Relaxed structures: P63/mmc MoTe2(0001) on Fm-3m PbTe(111)

7 cells of MoTe2(0001) on 4 of PbTe(111), with [41-50] along [01-1]; the film is strained by −1.9% and −1.9% in the plane and +1.6% along its normal. The learned potential PET-MAD placed the film on the substrate, for up to three pairs of terminations. DFT then relaxed up to 6 Å on each side of the interface, with the rest of the substrate held and the rest of the film rigid, and the same atoms of each slab alone.

The interface (28 Mo, 24 Pb and 80 Te atoms), relaxed in r2SCAN+rVV10:
132
Lattice="4.6017 7.9703 0 -9.2034 0 0 0 0 64" pbc="T T F"
Pb -4.591 0.081 7.055
Pb 0.011 0.081 7.055
Te -4.608 2.635 8.54
Te -0.006 2.635 8.54
Te -2.294 6.653 8.524
Te 2.307 6.653 8.524
Pb -6.903 1.402 10.293
Pb -2.301 1.402 10.293
Pb -4.594 5.352 10.621
Pb 0.008 5.352 10.621
Te -4.602 0 12.352
Te 0 0 12.352
Te -2.301 3.985 12.352
Te 2.301 3.985 12.352
Pb -4.602 2.657 14.231
Pb 0 2.657 14.231
Pb -2.301 6.642 14.231
Pb 2.301 6.642 14.231
Te -6.902 1.328 16.109
Te -2.301 1.328 16.109
Te -4.602 5.314 16.109
Te 0 5.314 16.109
Pb -4.602 0 17.988
Pb 0 0 17.988
Pb -2.301 3.985 17.988
Pb 2.301 3.985 17.988
Te -4.602 2.657 19.867
Te 0 2.657 19.867
Te -2.301 6.642 19.867
Te 2.301 6.642 19.867
Pb -6.902 1.328 21.745
Pb -2.301 1.328 21.745
Pb -4.602 5.314 21.745
Pb 0 5.314 21.745
Te -4.596 0.017 23.606
Te 0 0.004 23.622
Te -2.295 4 23.61
Te 2.292 3.982 23.6
Pb -2.286 6.623 25.335
Pb 2.297 6.613 25.326
Pb -4.603 2.585 25.638
Pb 0.004 2.577 25.664
Te -2.32 1.224 27.356
Te -6.9 1.306 27.434
Te -4.563 5.414 27.356
Te -0.037 5.357 27.435
Pb -2.351 3.837 28.745
Pb -6.86 3.967 28.742
Te -5.247 0.577 31.766
Te -1.961 1.713 31.792
Te 1.307 2.835 31.819
Te -4.581 3.991 31.786
Te -1.289 5.15 31.813
Te 1.988 6.279 31.778
Te -3.932 7.411 31.768
Mo -3.285 0.2 33.605
Mo 0 1.315 33.619
Mo -5.897 2.466 33.599
Mo -2.609 3.616 33.608
Mo 0.686 4.759 33.611
Mo -5.24 5.899 33.596
Mo -1.966 7.05 33.608
Te -5.248 0.582 35.43
Te -1.969 1.716 35.431
Te 1.328 2.848 35.422
Te -4.59 3.994 35.416
Te -1.297 5.14 35.422
Te 1.993 6.276 35.424
Te -3.934 7.401 35.435
Te -3.277 0.19 38.948
Te 0.01 1.328 38.948
Te -5.907 2.467 38.948
Te -2.62 3.605 38.948
Te 0.667 4.744 38.948
Te -5.249 5.883 38.948
Te -1.962 7.021 38.948
Mo -5.248 0.57 40.766
Mo -1.961 1.709 40.766
Mo 1.326 2.847 40.766
Mo -4.59 3.986 40.766
Mo -1.303 5.124 40.766
Mo 1.983 6.263 40.766
Mo -3.933 7.402 40.766
Te -3.276 0.189 42.587
Te 0.011 1.327 42.587
Te -5.906 2.466 42.587
Te -2.619 3.605 42.587
Te 0.668 4.743 42.587
Te -5.248 5.882 42.587
Te -1.962 7.021 42.587
Te -5.25 0.567 46.184
Te -1.963 1.706 46.184
Te 1.324 2.844 46.184
Te -4.593 3.983 46.184
Te -1.306 5.121 46.184
Te 1.981 6.26 46.184
Te -3.935 7.399 46.184
Mo -3.279 0.187 48.003
Mo 0.008 1.326 48.003
Mo -5.909 2.464 48.003
Mo -2.622 3.603 48.003
Mo 0.665 4.742 48.003
Mo -5.251 5.88 48.003
Mo -1.964 7.019 48.003
Te -5.249 0.569 49.822
Te -1.962 1.707 49.822
Te 1.325 2.846 49.822
Te -4.592 3.985 49.822
Te -1.305 5.123 49.822
Te 1.982 6.262 49.822
Te -3.934 7.401 49.822
Te -3.279 0.193 53.325
Te 0.008 1.332 53.325
Te -5.908 2.47 53.325
Te -2.621 3.609 53.325
Te 0.666 4.748 53.325
Te -5.251 5.886 53.325
Te -1.964 7.025 53.325
Mo -5.251 0.573 55.144
Mo -1.964 1.712 55.144
Mo 1.323 2.851 55.144
Mo -4.594 3.989 55.144
Mo -1.307 5.128 55.144
Mo 1.98 6.267 55.144
Mo -3.936 7.405 55.144
Te -3.278 0.194 56.957
Te 0.009 1.332 56.957
Te -5.907 2.471 56.957
Te -2.62 3.61 56.957
Te 0.667 4.748 56.957
Te -5.25 5.887 56.957
Te -1.963 7.025 56.957

The strained slab of P63/mmc MoTe2(0001) alone (28 Mo and 56 Te atoms), relaxed in r2SCAN+rVV10:
84
Lattice="4.6017 7.9703 0 -9.2034 0 0 0 0 38.4" pbc="T T F"
Te -5.241 0.557 6.629
Te -1.954 1.696 6.629
Te 1.333 2.834 6.63
Te -4.585 3.972 6.629
Te -1.297 5.111 6.629
Te 1.99 6.249 6.629
Te -3.926 7.388 6.629
Mo -3.27 0.178 8.443
Mo 0.018 1.317 8.442
Mo -5.899 2.456 8.443
Mo -2.612 3.594 8.443
Mo 0.675 4.733 8.443
Mo -5.242 5.872 8.443
Mo -1.955 7.01 8.443
Te -5.243 0.556 10.26
Te -1.955 1.696 10.26
Te 1.331 2.835 10.261
Te -4.585 3.974 10.261
Te -1.298 5.112 10.261
Te 1.989 6.25 10.261
Te -3.927 7.389 10.261
Te -3.274 0.172 13.762
Te 0.013 1.311 13.762
Te -5.903 2.449 13.762
Te -2.616 3.588 13.762
Te 0.671 4.727 13.762
Te -5.246 5.865 13.762
Te -1.959 7.004 13.762
Mo -5.245 0.553 15.581
Mo -1.958 1.691 15.581
Mo 1.329 2.83 15.581
Mo -4.587 3.969 15.581
Mo -1.3 5.107 15.581
Mo 1.987 6.246 15.581
Mo -3.93 7.384 15.581
Te -3.273 0.172 17.402
Te 0.014 1.31 17.402
Te -5.903 2.449 17.402
Te -2.616 3.587 17.402
Te 0.671 4.726 17.402
Te -5.245 5.865 17.402
Te -1.958 7.003 17.402
Te -5.247 0.55 20.999
Te -1.96 1.688 20.999
Te 1.327 2.827 20.999
Te -4.589 3.966 20.999
Te -1.302 5.104 20.999
Te 1.984 6.243 20.999
Te -3.932 7.381 20.999
Mo -3.276 0.17 22.817
Mo 0.011 1.308 22.817
Mo -5.906 2.447 22.817
Mo -2.619 3.586 22.817
Mo 0.668 4.724 22.817
Mo -5.248 5.863 22.817
Mo -1.961 7.002 22.817
Te -5.246 0.551 24.636
Te -1.959 1.69 24.636
Te 1.328 2.829 24.636
Te -4.589 3.967 24.636
Te -1.302 5.106 24.636
Te 1.985 6.245 24.636
Te -3.931 7.383 24.636
Te -3.276 0.176 28.14
Te 0.011 1.315 28.14
Te -5.905 2.453 28.14
Te -2.618 3.592 28.14
Te 0.669 4.73 28.14
Te -5.248 5.869 28.14
Te -1.961 7.008 28.14
Mo -5.248 0.556 29.958
Mo -1.961 1.695 29.958
Mo 1.326 2.833 29.958
Mo -4.59 3.972 29.958
Mo -1.303 5.111 29.958
Mo 1.983 6.249 29.958
Mo -3.933 7.388 29.958
Te -3.274 0.176 31.771
Te 0.013 1.315 31.771
Te -5.904 2.454 31.771
Te -2.617 3.592 31.771
Te 0.67 4.731 31.771
Te -5.246 5.87 31.771
Te -1.96 7.008 31.771
